Relaxed crystal structures

B13C2 (R-3m), relaxed in r2SCAN:
{"group": "R-3m", "cell": {"a": 5.258, "c": 13.681}, "sites": [["B", "18h", 0.4995, 0.5005, 0.0674], ["B", "18h", 0.5158, 0.4842, 0.1929], ["B", "3b", 0, 0, 0.5], ["C", "6c", 0, 0, 0.323]]}

Li2B11C3 (Pm), relaxed in r2SCAN:
{"group": "Pm", "cell": {"a": 5.09, "b": 4.708, "c": 5.616, "beta": 120.89}, "sites": [["Li", "1b", 0.412, 0.5, 0.526], ["Li", "1b", 0.6256, 0.5, 0.1535], ["B", "1a", 0.3465, 0, 0.3242], ["B", "1a", 0.6487, 0, 0.986], ["C", "1a", 0.3352, 0, 0.0027], ["B", "1a", 0.6614, 0, 0.6642], ["B", "2c", 0.0002, 0.183, 0.2549], ["B", "2c", 0.0034, 0.185, 0.7346], ["B", "2c", 0.2037, 0.3029, 0.0881], ["B", "2c", 0.7988, 0.3058, 0.8985], ["C", "2c", 0.0106, 0.3485, 0.5008]]}

Be3B11C2 (Cm), relaxed in r2SCAN:
{"group": "Cm", "cell": {"a": 9.826, "b": 5.622, "c": 5.38, "beta": 129.16}, "sites": [["Be", "4b", 0, 0.1855, 0], ["Be", "2a", 0.446, 0, 0.1282], ["B", "2a", 0.4603, 0, 0.794], ["C", "2a", 0.0808, 0, 0.3506], ["C", "2a", 0.8456, 0, 0.6422], ["B", "4b", 0.7815, 0.6623, 0.141], ["B", "4b", 0.124, 0.6614, 0.814], ["B", "2a", 0.6609, 0, 0.5714], ["B", "2a", 0.2577, 0, 0.3992], ["B", "4b", 0.892, 0.7636, 0.5394], ["B", "4b", 0.0193, 0.7602, 0.4087]]}

Be3B11C2 (Cm), relaxed in r2SCAN:
{"group": "Cm", "cell": {"a": 9.981, "b": 5.623, "c": 5.267, "beta": 128.5}, "sites": [["Be", "4b", 0, 0.185, 0], ["Be", "2a", 0.6813, 0, 0.5803], ["B", "2a", 0.271, 0, 0.4083], ["C", "2a", 0.0915, 0, 0.3488], ["C", "2a", 0.8692, 0, 0.6491], ["B", "2a", 0.4592, 0, 0.144], ["B", "2a", 0.4699, 0, 0.812], ["B", "4b", 0.7948, 0.6622, 0.1407], ["B", "4b", 0.131, 0.6617, 0.8242], ["B", "4b", 0.9054, 0.7633, 0.5446], ["B", "4b", 0.026, 0.7592, 0.4067]]}

Be3B11C2 (Cm), relaxed in r2SCAN:
{"group": "Cm", "cell": {"a": 8.969, "b": 5.654, "c": 5.207, "beta": 119.45}, "sites": [["Be", "2a", 0, 0, 0], ["Be", "2a", 0.1986, 0, 0.9308], ["Be", "2a", 0.4131, 0, 0.3869], ["B", "2a", 0.6063, 0, 0.3174], ["B", "2a", 0.7892, 0, 0.9759], ["B", "2a", 0.8032, 0, 0.3157], ["B", "4b", 0.1347, 0.3346, 0.6569], ["B", "4b", 0.2416, 0.2418, 0.4508], ["B", "4b", 0.3542, 0.2426, 0.8466], ["B", "4b", 0.4607, 0.3372, 0.6373], ["C", "2a", 0.1995, 0, 0.2803], ["C", "2a", 0.4185, 0, 0.0307]]}

Be3B12C2 (R3m), relaxed in r2SCAN:
{"group": "R3m", "cell": {"a": 5.637, "c": 12.601}, "sites": [["Be", "9b", 0.1258, 0.8742, 0], ["B", "9b", 0.1137, 0.8863, 0.3999], ["B", "9b", 0.16, 0.84, 0.1502], ["B", "9b", 0.1718, 0.8282, 0.5356], ["B", "9b", 0.2208, 0.7792, 0.2878], ["C", "3a", 0, 0, 0.1191], ["C", "3a", 0, 0, 0.8918]]}

V5B10C2 (Amm2), relaxed in r2SCAN:
{"group": "Amm2", "cell": {"a": 6.128, "b": 8.693, "c": 5.051}, "sites": [["V", "2a", 0, 0, 0], ["V", "4d", 0, 0.3309, 0.0075], ["V", "4e", 0.5, 0.3309, 0.0082], ["C", "4c", 0.2524, 0, 0.3391], ["B", "4c", 0.2542, 0, 0.6646], ["B", "8f", 0.2574, 0.1586, 0.1761], ["B", "8f", 0.2541, 0.1664, 0.84]]}

Li2B11C3 (Cm), relaxed in r2SCAN:
{"group": "Cm", "cell": {"a": 9.023, "b": 5.635, "c": 5.054, "beta": 119.19}, "sites": [["Li", "2a", 0, 0, 0], ["Li", "2a", 0.2088, 0, 0.5047], ["B", "2a", 0.4153, 0, 0.4228], ["B", "2a", 0.6098, 0, 0.4059], ["B", "2a", 0.7941, 0, 0.0783], ["B", "4b", 0.0419, 0.2423, 0.5445], ["B", "4b", 0.1682, 0.2386, 0.9545], ["B", "4b", 0.2664, 0.3374, 0.7387], ["B", "4b", 0.4465, 0.1619, 0.767], ["C", "2a", 0.2366, 0, 0.1344], ["C", "2a", 0.6012, 0, 0.0748], ["C", "2a", 0.9691, 0, 0.3739]]}

LiB6C (C2/m), relaxed in r2SCAN:
{"group": "C2/m", "cell": {"a": 9.665, "b": 5.703, "c": 5.395, "beta": 128.87}, "sites": [["Li", "4g", 0, 0.1874, 0], ["C", "4i", 0.1302, 0, 0.4006], ["B", "4i", 0.4982, 0, 0.1739], ["B", "8j", 0.8307, 0.6629, 0.1626], ["B", "4i", 0.7028, 0, 0.584], ["B", "8j", 0.9339, 0.7598, 0.5585]]}
